Relaxed structures from a DFT study of one NH3 molecule in organosilicate glass (SiCOH) with one methyl group to three Si (modelled as Si30C10O55H30)

They can include metastable forms, forms that only their symmetry keeps from distorting, and reference structures, such as a clean host or a free molecule. Many lattices were held, and may come from another functional. Learned potentials proposed many of the starting structures, and made any amorphous part.

A cell of the film with one added NH3 (10 C, 33 H, 1 N, 55 O and 30 Si atoms), relaxed in r2SCAN+rVV10:
129
Lattice="12.0529 -0.1665 0.149 -0.1665 11.8521 0.194 0.1479 0.1981 12.4905" pbc="T T T"
O 10.387 0.085 0.247
O 3.801 9.132 0.547
C 8.339 9.469 0.549
H 2.93 3.975 0.571
H 9.414 9.653 0.594
O 4.22 1.168 0.68
Si 2.641 1.56 0.756
Si 8.722 5.376 0.765
H 7.84 10.313 1.029
O 5.678 7.356 1.124
H 8.115 8.576 1.135
O 6.657 2.068 1.168
C 2.381 3.311 1.248
H 1.319 3.577 1.203
H 10.237 7.252 1.23
O 9.313 2.151 1.436
H 2.783 6.361 1.604
Si 10.107 0.768 1.683
Si 5.447 1.143 1.704
O 7.909 4.326 1.712
Si 4.406 8.184 1.725
O 1.885 0.533 1.793
C 9.693 6.511 1.822
Si 7.903 2.745 1.958
O 5.828 11.481 2.122
H 2.741 3.494 2.266
H 10.426 5.912 2.374
C 3.158 7.019 2.394
O 11.472 1.077 2.497
H 9.075 7.038 2.556
O 8.994 11.613 2.697
H 2.313 7.546 2.844
Si 0.726 0.456 2.924
O 4.969 9.113 2.949
O 4.917 1.696 3.146
H 3.609 6.385 3.166
H 11.72 7.722 3.154
Si 5.711 10.467 3.389
O 0.114 10.786 3.44
O 7.76 2.408 3.52
O 7.203 10.146 3.939
Si 8.595 10.963 4.119
C 11.724 7.9 4.231
O 1.239 1.159 4.281
H 0.671 7.849 4.477
Si 4.935 0.997 4.617
Si 11.359 9.643 4.627
O 9.751 9.954 4.572
O 4.862 11.234 4.556
H 10.996 7.225 4.692
H 3.591 8.602 4.814
O 8.569 0.338 4.977
Si 7.774 1.757 4.987
O 3.629 1.436 5.415
O 6.239 1.499 5.44
H 6.291 7.766 5.459
N 2.838 8.381 5.464
H 1.698 3.92 5.602
Si 2.024 1.477 5.665
H 3.046 7.452 5.828
O 8.503 2.818 5.937
H 7.051 6.252 5.977
H 5.29 6.401 5.995
O 11.804 9.994 6.145
C 6.224 6.942 6.177
C 1.483 3.108 6.303
H 2.955 9.019 6.251
H 0.402 3.093 6.484
O 1.739 0.336 6.776
H 11.978 6.661 7.029
H 1.977 3.326 7.255
Si 8.919 3.227 7.431
O 9.714 4.633 7.398
H 0.733 5.448 7.646
Si 11.319 10.11 7.671
C 0.04 6.276 7.818
Si 6.332 7.553 7.907
O 10.498 11.481 7.896
O 10.371 8.861 8.036
O 3.196 10.3 7.955
O 9.874 2.066 8.052
O 7.754 8.323 8.114
O 5.147 8.617 8.228
Si 1.91 11.245 8.221
O 8.104 0.078 8.289
O 7.577 3.341 8.323
H 3.651 4.657 8.365
Si 9.642 0.535 8.532
H 0.49 6.956 8.548
O 0.603 10.3 8.454
Si 10.48 5.481 8.578
O 6.218 6.297 8.941
Si 9.16 8.229 8.901
Si 4.466 9.908 8.9
O 5.45 11.192 8.917
H 3.116 6.173 9.111
O 9.519 6.673 9.126
O 2.415 0.281 9.346
C 3.598 5.209 9.309
Si 6.752 11.842 9.607
O 10.672 4.46 9.819
Si 7.167 3.004 9.858
O 6.621 1.485 9.96
H 2.962 4.639 9.994
Si 5.293 5.445 9.976
O 9.856 0.443 10.136
O 5.994 4.011 10.283
O 9.05 9.045 10.294
O 3.96 9.551 10.388
O 0.23 0.335 10.689
H 1.285 8.042 10.67
O 8.488 3.192 10.783
O 7.212 10.917 10.838
Si 1.824 0.261 10.855
Si 9.994 3.727 11.08
O 6.673 8.41 11.235
Si 10.913 0.864 11.277
Si 7.87 9.519 11.325
O 10.975 2.476 11.403
O 5.241 6.233 11.409
H 2.483 7.023 11.495
C 1.912 7.954 11.564
O 2.267 1.544 11.721
Si 3.018 9.419 11.704
O 2.112 10.767 11.81
Si 6.375 7.115 12.158
O 9.918 4.769 12.306
O 7.763 6.306 12.322
H 1.245 7.883 12.43

A cell of the film with one added NH3 (10 C, 33 H, 1 N, 55 O and 30 Si atoms), relaxed in r2SCAN+rVV10:
129
Lattice="12.0529 -0.1665 0.149 -0.1665 11.8521 0.194 0.1479 0.1981 12.4905" pbc="T T T"
O 10.332 0.096 0.31
H 2.552 4.127 0.371
O 3.785 9.037 0.482
C 8.424 9.45 0.522
H 9.509 9.572 0.521
O 4.168 1.52 0.67
Si 2.555 1.705 0.665
Si 8.775 5.419 0.754
H 0.977 3.558 0.961
H 8.004 10.317 1.034
C 2.061 3.429 1.058
H 8.178 8.572 1.121
O 6.674 2.097 1.191
O 5.745 7.404 1.166
H 10.332 7.249 1.27
O 9.326 2.195 1.497
O 7.91 4.378 1.649
H 2.907 6.237 1.585
O 1.872 0.643 1.715
Si 5.378 1.274 1.684
Si 4.403 8.168 1.708
Si 10.046 0.763 1.767
C 9.75 6.522 1.844
Si 7.908 2.807 1.967
O 5.573 11.548 1.99
H 2.351 3.7 2.079
H 10.45 5.899 2.412
C 3.198 6.95 2.362
O 11.447 1.057 2.542
H 9.13 7.069 2.561
H 2.295 7.449 2.724
O 8.898 11.666 2.768
Si 0.761 0.506 2.892
O 4.844 9.173 2.908
O 4.916 1.784 3.165
H 3.633 6.383 3.192
H 11.894 7.704 3.153
Si 5.621 10.534 3.261
O 0.273 10.805 3.42
O 7.722 2.608 3.547
O 7.136 10.202 3.671
O 1.313 1.218 4.234
C 11.869 7.935 4.22
Si 8.517 10.924 4.236
O 9.831 9.94 4.302
H 0.809 7.907 4.489
Si 11.408 9.685 4.528
O 4.895 11.294 4.523
Si 4.966 1.051 4.615
H 11.159 7.25 4.695
O 8.655 0.506 4.905
Si 7.802 1.869 4.967
O 6.28 1.528 5.436
O 3.67 1.458 5.453
H 6.122 7.639 5.472
Si 2.058 1.48 5.65
H 1.761 3.921 5.687
O 8.485 2.92 5.97
H 6.828 6.089 5.979
H 8.024 9.124 6.042
N 7.955 10.14 6
H 5.088 6.37 6.125
O 11.718 10.047 6.085
C 6.072 6.843 6.223
H 6.981 10.385 6.196
C 1.498 3.084 6.34
H 0.41 3.078 6.466
O 1.741 0.29 6.707
H 8.485 10.512 6.789
H 12.018 6.644 7.063
H 1.949 3.253 7.324
Si 8.929 3.262 7.468
O 9.747 4.657 7.465
H 0.794 5.416 7.627
Si 11.298 10.098 7.63
C 0.113 6.245 7.839
Si 6.302 7.473 7.936
O 3.224 10.296 7.92
O 10.468 11.454 7.934
O 10.332 8.845 7.965
O 9.87 2.066 8.051
O 7.8 8.11 8.078
O 5.245 8.673 8.209
Si 1.909 11.206 8.159
O 8.111 0.075 8.329
O 7.605 3.376 8.39
O 0.604 10.242 8.372
Si 9.651 0.552 8.577
H 3.628 4.518 8.559
Si 10.566 5.459 8.637
H 0.593 6.911 8.562
Si 9.19 8.175 8.905
Si 4.479 9.916 8.882
O 6.125 6.269 9.004
O 5.448 11.217 8.95
O 9.658 6.671 9.237
O 2.339 0.248 9.295
H 3.043 6.023 9.286
C 3.574 5.089 9.493
Si 6.752 11.86 9.652
Si 7.216 3.019 9.926
O 10.764 4.411 9.85
O 6.651 1.504 10.002
Si 5.278 5.408 10.096
O 9.868 0.482 10.175
H 2.983 4.502 10.204
O 9.016 9.081 10.226
O 3.948 9.496 10.341
O 6.053 4.014 10.395
H 1.192 8.088 10.63
Si 1.813 0.239 10.828
O 0.209 0.273 10.773
O 8.555 3.187 10.826
O 7.213 10.936 10.879
Si 10.063 3.719 11.126
O 6.673 8.43 11.239
Si 7.881 9.529 11.325
Si 10.913 0.853 11.355
H 2.367 7.012 11.42
O 11.031 2.465 11.473
O 5.269 6.236 11.503
C 1.835 7.965 11.509
O 2.29 1.555 11.621
Si 3.001 9.383 11.657
O 2.156 10.766 11.784
Si 6.418 7.148 12.195
O 9.982 4.808 12.309
O 7.839 6.386 12.307
H 1.185 7.908 12.389

A cell of the film with one added NH3 (10 C, 33 H, 1 N, 55 O and 30 Si atoms), relaxed in r2SCAN+rVV10:
129
Lattice="12.0529 -0.1665 0.149 -0.1665 11.8521 0.194 0.1479 0.1981 12.4905" pbc="T T T"
O 10.401 0.085 0.244
H 2.893 3.987 0.545
O 3.819 9.138 0.526
C 8.341 9.488 0.541
H 9.418 9.656 0.592
O 4.233 1.196 0.686
Si 2.649 1.569 0.749
Si 8.762 5.407 0.766
H 7.851 10.349 1.001
O 5.678 7.351 1.126
H 8.099 8.61 1.142
O 6.661 2.131 1.175
C 2.361 3.318 1.231
H 1.296 3.572 1.198
H 10.278 7.289 1.167
O 9.319 2.153 1.43
Si 10.117 0.774 1.676
Si 5.461 1.19 1.709
O 7.971 4.36 1.741
H 2.8 6.365 1.684
Si 4.422 8.208 1.719
O 1.901 0.544 1.799
C 9.739 6.566 1.785
Si 7.925 2.777 1.96
O 5.865 11.538 2.133
H 2.73 3.513 2.244
H 10.461 5.968 2.353
C 3.155 7.085 2.427
O 11.485 1.1 2.488
H 9.121 7.113 2.504
O 9.022 11.617 2.705
H 2.293 7.652 2.79
Si 0.737 0.477 2.924
O 4.998 9.155 2.915
O 4.922 1.742 3.148
H 11.755 7.741 3.147
H 3.571 6.522 3.269
Si 5.721 10.502 3.383
O 7.789 2.432 3.524
O 0.119 10.81 3.453
H 11.286 3.212 3.69
O 7.208 10.175 3.949
N 10.941 4.113 4.024
H 9.935 4.004 4.145
Si 8.603 10.98 4.127
C 11.741 7.919 4.223
O 1.231 1.195 4.283
H 0.674 7.826 4.474
O 4.859 11.268 4.541
Si 4.935 1.027 4.61
Si 11.362 9.663 4.632
O 9.755 9.966 4.588
H 11.01 7.232 4.66
O 8.585 0.361 4.982
Si 7.779 1.773 4.989
H 11.31 4.234 4.966
O 3.629 1.469 5.408
O 6.243 1.518 5.434
H 6.314 7.775 5.458
H 1.674 3.928 5.647
Si 2.027 1.489 5.671
O 8.494 2.84 5.944
H 6.937 6.19 5.95
H 5.196 6.508 5.997
C 6.181 6.952 6.169
O 11.826 9.985 6.151
C 1.482 3.105 6.343
H 0.408 3.071 6.557
O 1.752 0.326 6.76
H 11.988 6.653 7.033
H 2.001 3.316 7.284
Si 8.939 3.231 7.436
O 9.747 4.631 7.387
H 0.76 5.447 7.648
Si 11.335 10.102 7.679
C 0.061 6.269 7.822
Si 6.344 7.544 7.899
O 3.215 10.294 7.931
O 10.508 11.47 7.897
O 9.896 2.06 8.03
O 10.393 8.849 8.038
O 7.781 8.293 8.091
O 5.183 8.626 8.234
Si 1.933 11.235 8.206
O 8.115 0.089 8.281
O 7.612 3.353 8.345
H 3.673 4.635 8.371
Si 9.655 0.535 8.526
H 0.511 6.955 8.547
O 0.621 10.296 8.453
Si 10.503 5.473 8.582
O 6.229 6.29 8.936
Si 9.176 8.216 8.897
Si 4.479 9.914 8.88
O 5.457 11.206 8.902
H 3.121 6.145 9.114
O 9.545 6.663 9.133
O 2.428 0.276 9.332
C 3.614 5.188 9.315
Si 6.759 11.846 9.596
O 10.684 4.439 9.812
Si 7.188 3.005 9.874
O 6.636 1.487 9.96
H 2.987 4.611 10.003
Si 5.308 5.441 9.978
O 9.869 0.456 10.131
O 6.014 4.011 10.293
O 9.055 9.039 10.285
O 3.973 9.561 10.371
O 0.242 0.339 10.681
H 1.315 8.012 10.659
Si 1.838 0.252 10.841
O 8.506 3.183 10.804
O 7.221 10.913 10.82
Si 10.012 3.728 11.09
O 6.681 8.407 11.239
Si 10.929 0.867 11.275
Si 7.875 9.518 11.317
O 10.995 2.478 11.414
O 5.254 6.232 11.408
H 2.528 7.011 11.485
C 1.945 7.935 11.552
O 2.288 1.529 11.714
Si 3.034 9.413 11.685
O 2.11 10.751 11.793
Si 6.385 7.111 12.162
O 9.941 4.784 12.301
O 7.773 6.302 12.328
H 1.279 7.857 12.419

A cell of the film with one added NH3 (10 C, 33 H, 1 N, 55 O and 30 Si atoms), relaxed in r2SCAN+rVV10:
129
Lattice="12.0529 -0.1665 0.149 -0.1665 11.8521 0.194 0.1479 0.1981 12.4905" pbc="T T T"
O 10.39 0.072 0.25
O 3.826 9.137 0.527
H 2.987 3.964 0.611
C 8.31 9.477 0.572
H 9.389 9.63 0.622
O 4.232 1.126 0.688
Si 2.66 1.55 0.772
Si 8.699 5.365 0.768
H 7.832 10.342 1.035
O 5.62 7.287 1.133
O 6.659 2.045 1.177
H 1.365 3.578 1.215
H 10.197 7.256 1.225
H 8.055 8.6 1.17
C 2.424 3.301 1.277
O 9.317 2.135 1.445
H 2.67 6.43 1.621
Si 10.116 0.753 1.688
Si 5.461 1.102 1.707
O 7.9 4.309 1.723
Si 4.379 8.174 1.723
O 1.897 0.526 1.809
C 9.664 6.51 1.823
Si 7.906 2.725 1.964
O 5.857 11.45 2.133
H 2.764 3.482 2.302
H 10.407 5.918 2.368
C 3.061 7.096 2.397
O 11.481 1.065 2.5
H 9.046 7.032 2.559
O 9.012 11.595 2.709
H 2.231 7.703 2.77
Si 0.738 0.46 2.939
O 4.992 9.084 2.934
O 4.922 1.65 3.151
H 3.436 6.469 3.214
H 11.723 7.72 3.172
Si 5.731 10.425 3.393
O 7.764 2.385 3.524
H 4.97 3.84 3.532
O 0.137 10.787 3.475
H 5.687 5.28 3.801
O 7.227 10.107 3.941
Si 8.604 10.943 4.127
N 4.97 4.646 4.157
C 11.735 7.898 4.249
O 1.242 1.176 4.292
H 0.67 7.79 4.481
Si 4.949 0.953 4.628
O 9.767 9.943 4.593
O 4.897 11.197 4.566
H 10.997 7.232 4.709
Si 11.373 9.647 4.654
O 8.566 0.316 4.985
Si 7.779 1.739 4.993
H 5.319 4.303 5.052
O 3.642 1.385 5.423
O 6.243 1.491 5.446
H 6.449 7.863 5.475
H 1.927 3.945 5.585
Si 2.039 1.495 5.671
O 8.515 2.803 5.936
H 5.226 6.656 5.907
H 6.952 6.235 5.96
C 6.224 7.033 6.152
O 11.824 9.964 6.176
C 1.576 3.164 6.267
H 0.487 3.243 6.359
O 1.709 0.379 6.797
H 11.948 6.671 7.037
H 2.011 3.344 7.255
Si 8.919 3.218 7.434
O 9.704 4.629 7.407
H 0.72 5.452 7.623
Si 11.325 10.113 7.7
C 0.026 6.275 7.817
Si 6.335 7.581 7.899
O 3.193 10.329 7.931
O 10.49 11.481 7.884
O 9.874 2.065 8.065
O 7.762 8.337 8.131
O 10.382 8.866 8.083
O 5.152 8.64 8.23
Si 1.914 11.27 8.224
O 8.102 0.081 8.298
O 7.565 3.325 8.309
H 3.65 4.686 8.306
Si 9.642 0.531 8.537
H 0.486 6.947 8.548
O 0.606 10.327 8.48
Si 10.473 5.478 8.587
O 6.213 6.304 8.909
Si 9.159 8.229 8.93
Si 4.453 9.93 8.88
O 5.444 11.21 8.907
H 3.104 6.18 9.083
O 9.514 6.668 9.138
C 3.592 5.216 9.264
O 2.429 0.298 9.354
Si 6.744 11.842 9.61
Si 7.154 3.004 9.848
O 10.672 4.457 9.827
H 2.961 4.627 9.937
Si 5.283 5.451 9.939
O 6.615 1.485 9.969
O 9.866 0.426 10.139
O 5.981 4.016 10.254
O 9.036 9.028 10.331
O 3.949 9.574 10.37
O 0.243 0.354 10.698
H 1.3 8.059 10.654
O 8.475 3.199 10.772
O 7.197 10.911 10.841
Si 1.837 0.274 10.863
Si 9.982 3.725 11.082
Si 10.915 0.859 11.283
O 6.648 8.408 11.27
Si 7.846 9.515 11.346
O 10.955 2.471 11.411
O 5.222 6.229 11.376
H 2.488 7.035 11.489
C 1.919 7.967 11.554
O 2.281 1.553 11.737
Si 3.027 9.431 11.697
O 2.118 10.777 11.819
Si 6.341 7.094 12.162
O 9.899 4.763 12.312
O 7.73 6.285 12.33
H 1.243 7.898 12.414

A cell of the film with one added NH3 (10 C, 33 H, 1 N, 55 O and 30 Si atoms), relaxed in r2SCAN+rVV10:
129
Lattice="12.0529 -0.1665 0.149 -0.1665 11.8521 0.194 0.1479 0.1981 12.4905" pbc="T T T"
O 10.309 0 0.213
O 3.791 9.059 0.515
C 8.301 9.388 0.512
H 2.911 3.885 0.562
H 9.378 9.557 0.555
O 4.18 1.065 0.656
Si 2.606 1.474 0.748
Si 8.684 5.291 0.731
H 7.814 10.24 0.989
O 6.614 1.977 1.142
O 5.652 7.272 1.101
H 8.065 8.5 1.101
C 2.365 3.226 1.246
H 1.305 3.501 1.213
H 10.192 7.169 1.205
O 9.269 2.066 1.425
H 2.794 6.252 1.549
Si 10.056 0.678 1.656
Si 5.408 1.049 1.681
O 7.862 4.242 1.671
Si 4.378 8.102 1.694
O 1.856 0.45 1.794
C 9.646 6.427 1.795
Si 7.855 2.663 1.931
O 5.796 11.39 2.106
H 2.739 3.406 2.259
C 3.106 6.946 2.336
H 10.376 5.831 2.352
O 11.431 0.979 2.456
H 9.021 6.954 2.523
H 2.22 7.48 2.693
O 8.955 11.519 2.68
Si 0.682 0.376 2.909
O 4.929 9.025 2.93
O 4.871 1.605 3.119
H 11.658 7.648 3.12
H 3.492 6.357 3.173
Si 5.673 10.376 3.373
O 0.084 10.7 3.432
O 7.705 2.338 3.495
O 7.167 10.053 3.925
Si 8.549 10.884 4.106
C 11.661 7.814 4.199
O 1.17 1.088 4.271
H 0.592 7.7 4.447
O 4.829 11.151 4.538
Si 4.888 0.913 4.593
H 10.911 7.153 4.645
Si 11.316 9.561 4.612
O 9.714 9.891 4.581
H 3.461 8.42 4.757
O 8.511 0.267 4.952
Si 7.719 1.688 4.962
O 3.574 1.342 5.382
O 6.185 1.432 5.418
H 6.263 7.697 5.426
N 2.818 8.241 5.529
Si 1.973 1.409 5.647
H 1.742 3.864 5.608
H 2.259 9.091 5.616
O 8.457 2.746 5.908
H 6.894 6.122 5.934
H 5.148 6.423 5.96
C 6.128 6.878 6.141
O 11.801 9.88 6.128
C 1.463 3.049 6.283
H 0.376 3.075 6.42
H 3.401 8.245 6.367
O 1.681 0.268 6.759
H 11.976 6.574 7.014
H 1.926 3.234 7.258
Si 8.896 3.152 7.398
O 9.701 4.55 7.36
Si 11.286 10.021 7.649
H 0.726 5.383 7.663
C 0.017 6.202 7.812
O 10.458 11.392 7.841
Si 6.279 7.478 7.87
O 3.151 10.246 7.94
O 9.848 1.982 8.005
O 10.331 8.775 8.005
O 7.712 8.232 8.072
O 5.101 8.559 8.182
Si 1.864 11.183 8.208
O 7.563 3.276 8.303
H 3.607 4.566 8.349
O 0.559 10.229 8.443
O 7.904 11.857 8.442
Si 9.612 0.453 8.485
Si 10.454 5.399 8.549
H 0.446 6.895 8.543
O 6.156 6.23 8.91
Si 9.117 8.139 8.864
Si 4.428 9.85 8.866
O 5.417 11.129 8.875
H 3.051 6.064 9.107
O 9.478 6.583 9.089
O 2.359 0.224 9.332
C 3.552 5.109 9.298
Si 6.721 11.77 9.568
Si 7.14 2.931 9.832
O 10.634 4.373 9.79
O 6.594 1.412 9.925
H 2.933 4.523 9.985
Si 5.249 5.366 9.95
O 9.832 0.359 10.088
O 5.968 3.939 10.252
O 9.005 8.956 10.256
O 3.943 9.489 10.36
H 1.277 7.973 10.634
O 0.187 0.233 10.697
Si 1.783 0.184 10.847
O 8.455 3.108 10.767
O 7.179 10.837 10.795
Si 9.962 3.643 11.055
O 6.629 8.33 11.207
Si 10.867 0.775 11.251
Si 7.828 9.438 11.288
O 10.939 2.387 11.375
O 5.204 6.152 11.386
H 2.474 6.951 11.456
C 1.901 7.881 11.53
O 2.213 1.468 11.719
Si 3.004 9.347 11.676
O 2.093 10.692 11.791
Si 6.34 7.033 12.129
O 9.889 4.685 12.282
O 7.731 6.225 12.283
H 1.231 7.804 12.393

A cell of the film with one added NH3 (10 C, 33 H, 1 N, 55 O and 30 Si atoms), relaxed in r2SCAN+rVV10:
129
Lattice="12.0529 -0.1665 0.149 -0.1665 11.8521 0.194 0.1479 0.1981 12.4905" pbc="T T T"
O 10.444 0.138 0.262
H 2.98 4.041 0.574
O 3.897 9.193 0.564
C 8.413 9.538 0.566
H 9.492 9.693 0.616
O 4.319 1.24 0.709
Si 2.737 1.623 0.793
Si 8.828 5.456 0.792
H 7.933 10.404 1.026
O 5.751 7.396 1.15
O 6.75 2.161 1.197
H 10.329 7.347 1.203
H 8.161 8.663 1.169
C 2.466 3.375 1.276
H 1.401 3.631 1.271
O 9.411 2.213 1.484
Si 10.194 0.818 1.702
Si 5.546 1.226 1.734
H 2.873 6.415 1.712
O 8.038 4.405 1.763
C 9.795 6.617 1.818
Si 4.499 8.254 1.751
O 2.005 0.602 1.858
Si 7.999 2.823 1.991
O 5.944 11.572 2.158
H 2.861 3.572 2.278
H 10.528 6.033 2.387
O 11.576 1.132 2.491
C 3.232 7.131 2.457
H 9.17 7.159 2.536
O 9.099 11.666 2.735
H 2.371 7.697 2.825
Si 0.822 0.534 2.963
O 5.084 9.193 2.95
O 5.007 1.778 3.173
H 10.835 3.519 3.158
H 11.83 7.802 3.169
H 3.649 6.563 3.295
Si 5.808 10.541 3.413
O 0.215 10.865 3.496
O 7.847 2.479 3.552
N 11.165 4.102 3.927
O 7.297 10.217 3.979
C 11.821 7.973 4.247
Si 8.686 11.031 4.16
O 1.289 1.266 4.326
H 11.843 3.526 4.424
H 0.755 7.873 4.49
Si 5.018 1.068 4.639
H 10.374 4.216 4.562
O 9.846 10.027 4.625
O 4.951 11.31 4.573
H 11.093 7.283 4.683
Si 11.451 9.715 4.667
O 8.659 0.414 5.01
Si 7.854 1.827 5.018
O 3.704 1.497 5.429
O 6.319 1.57 5.469
H 6.376 7.85 5.485
Si 2.106 1.546 5.707
H 1.827 4.002 5.704
O 8.579 2.896 5.964
H 6.992 6.261 5.968
H 5.252 6.588 6.019
C 6.241 7.025 6.192
O 11.916 10.028 6.187
C 1.596 3.174 6.382
H 0.517 3.178 6.579
O 1.817 0.394 6.805
H 0.016 6.846 6.894
H 2.103 3.356 7.335
O 9.825 4.684 7.413
Si 9.016 3.285 7.46
H 0.843 5.506 7.707
Si 11.41 10.155 7.71
C 0.136 6.328 7.85
Si 6.41 7.608 7.925
O 10.577 11.522 7.911
O 3.279 10.358 7.972
O 9.97 2.112 8.055
O 7.85 8.353 8.115
O 10.464 8.903 8.066
Si 1.999 11.299 8.248
O 8.186 0.141 8.302
O 5.25 8.688 8.269
O 7.687 3.407 8.365
H 3.738 4.713 8.382
Si 9.727 0.586 8.544
O 0.687 10.36 8.496
Si 10.577 5.53 8.606
H 0.571 7.037 8.561
Si 9.245 8.27 8.921
Si 4.547 9.977 8.916
O 5.526 11.269 8.929
O 6.297 6.349 8.956
H 3.189 6.212 9.148
O 9.61 6.715 9.153
C 3.682 5.252 9.334
O 2.495 0.338 9.377
Si 6.834 11.901 9.62
O 10.756 4.5 9.841
Si 7.26 3.063 9.895
O 6.717 1.543 9.986
H 3.056 4.667 10.016
Si 5.377 5.498 9.995
O 9.943 0.505 10.148
O 6.082 4.065 10.306
O 9.125 9.09 10.31
O 4.048 9.627 10.41
O 0.311 0.39 10.726
H 1.396 8.068 10.692
O 8.574 3.249 10.83
O 7.292 10.965 10.843
Si 1.907 0.309 10.888
Si 10.083 3.785 11.116
Si 10.992 0.919 11.299
O 6.753 8.458 11.265
Si 7.946 9.57 11.342
O 11.059 2.53 11.438
O 5.325 6.284 11.428
H 2.61 7.07 11.522
C 2.024 7.992 11.587
Si 3.111 9.472 11.724
O 2.35 1.584 11.767
O 2.184 10.808 11.837
Si 6.456 7.161 12.185
O 10.017 4.834 12.335
O 7.844 6.35 12.348
H 1.358 7.913 12.453

A cell of the film with one added NH3 (10 C, 33 H, 1 N, 55 O and 30 Si atoms), relaxed in r2SCAN+rVV10:
129
Lattice="11.9381 -0.1924 -0.2767 -0.1928 12.2302 -0.2485 -0.2786 -0.251 11.684" pbc="T T T"
Si 3.587 7.647 -0.204
C 9.136 9.72 -0.219
O 3.055 9.171 -0.08
O 0.796 4.564 0.014
O 1.307 11.089 0.038
H 0.403 1.562 0.1
O 3.356 4.113 0.076
O 5.842 3.175 0.157
O 2.428 6.597 0.186
Si 7.426 10.189 0.241
Si 4.28 2.817 0.385
Si 2.192 5.066 0.689
O 4.855 7.379 0.744
H 9.774 9.772 0.666
O 7.833 4.781 0.764
O 10.433 5.121 0.77
O 7.384 11.625 1.03
C 0.67 1.439 1.154
O 6.819 9.083 1.27
Si 0.87 11.932 1.343
H 1.545 2.066 1.353
H 11.79 1.627 1.495
H 11.705 7.789 1.463
H 9.431 2.208 1.582
Si 9.166 4.659 1.683
O 11.539 10.954 1.736
Si 5.793 8.003 1.881
O 4.119 2.486 1.987
H 1.405 8.517 2.156
C 9.422 2.973 2.366
C 2.117 4.994 2.525
C 0.385 8.402 2.54
O 2.054 11.898 2.49
Si 6.834 -0.149 2.629
O 6.452 1.41 2.552
O 6.616 6.803 2.552
O 5.259 11.251 2.61
H 10.372 2.918 2.91
H 1.982 3.967 2.879
H 1.285 5.599 2.897
O 8.985 5.717 2.913
Si 11.648 9.802 2.887
H 3.042 5.383 2.968
O 4.848 8.681 3.013
Si 5.239 2.305 3.131
H 8.62 2.713 3.064
H 0.424 7.682 3.366
O 10.141 9.602 3.439
O 5.884 3.726 3.564
Si 7.766 6.503 3.632
Si 4.832 10.132 3.711
O 7.591 11.832 3.675
Si 2.079 11.403 4.04
O 8.317 7.872 4.262
O 3.361 10.439 4.274
O 0.704 10.6 4.332
O 4.6 1.638 4.461
Si 9.389 8.982 4.717
O 7.107 5.646 4.839
O 5.943 10.178 4.904
Si 6.264 4.291 5.033
Si 7.297 11.073 5.075
H 10.161 5.215 5.221
O 2.417 0.439 5.303
O 8.568 10.164 5.453
O 10.484 8.35 5.703
Si 3.722 1.268 5.77
O 7.208 3.184 5.797
O 4.874 4.572 5.832
C 10.108 5.546 6.263
O 0.696 7.071 6.443
O 7.246 -0.101 6.517
H 9.055 5.673 6.532
O 3.273 2.609 6.565
Si 11.045 7.097 6.551
O 4.616 0.344 6.754
O 2.396 5.062 6.847
Si 3.721 4.131 6.895
H 10.512 4.743 6.891
H 7.438 8.993 7.278
Si 7.396 3.039 7.41
Si 1.863 6.494 7.409
Si 6.048 0.36 7.509
O 3.148 7.489 7.454
O 6.369 1.889 7.939
O 8.87 2.716 7.998
O 6.983 4.499 7.967
O 10.96 7.529 8.125
O 5.58 6.652 8.255
C 7.643 9.339 8.295
H 2.206 9.766 8.342
H 8.505 10.009 8.255
H 0.26 2.66 8.441
O 4.378 4.282 8.381
Si 4.337 7.661 8.543
O 4.843 9.178 8.54
O 5.818 11.609 8.536
H 1.722 1.971 8.606
Si 5.73 5.122 8.764
O 1.196 6.389 8.901
H 7.928 8.455 8.875
H 1.275 11.168 8.89
Si 6.12 10.075 9.015
N 0.863 2.183 9.111
C 2.082 10.476 9.164
H 3.002 11.059 9.242
H 10.555 0.555 9.536
H 8.82 0.14 9.557
Si 9.132 2.541 9.624
Si -0.018 7.239 9.618
H 1.104 2.881 9.816
C 9.585 0.801 9.98
H 3.858 1.369 9.972
O 3.758 7.166 9.957
O 10.268 3.601 10.092
O 6.054 5.006 10.337
O 11.082 6.095 10.335
O 7.738 2.927 10.378
O 0.477 8.531 10.441
O 6.161 10.069 10.638
H 9.294 10.131 10.712
Si 1.596 9.684 10.751
H 2.511 0.885 11.011
C 3.573 1.137 11.006
H 9.633 0.611 11.057
Si 10.978 4.666 11.078
H 8.892 8.444 11.079
H 4.148 0.255 11.313
Si 6.733 3.844 11.253
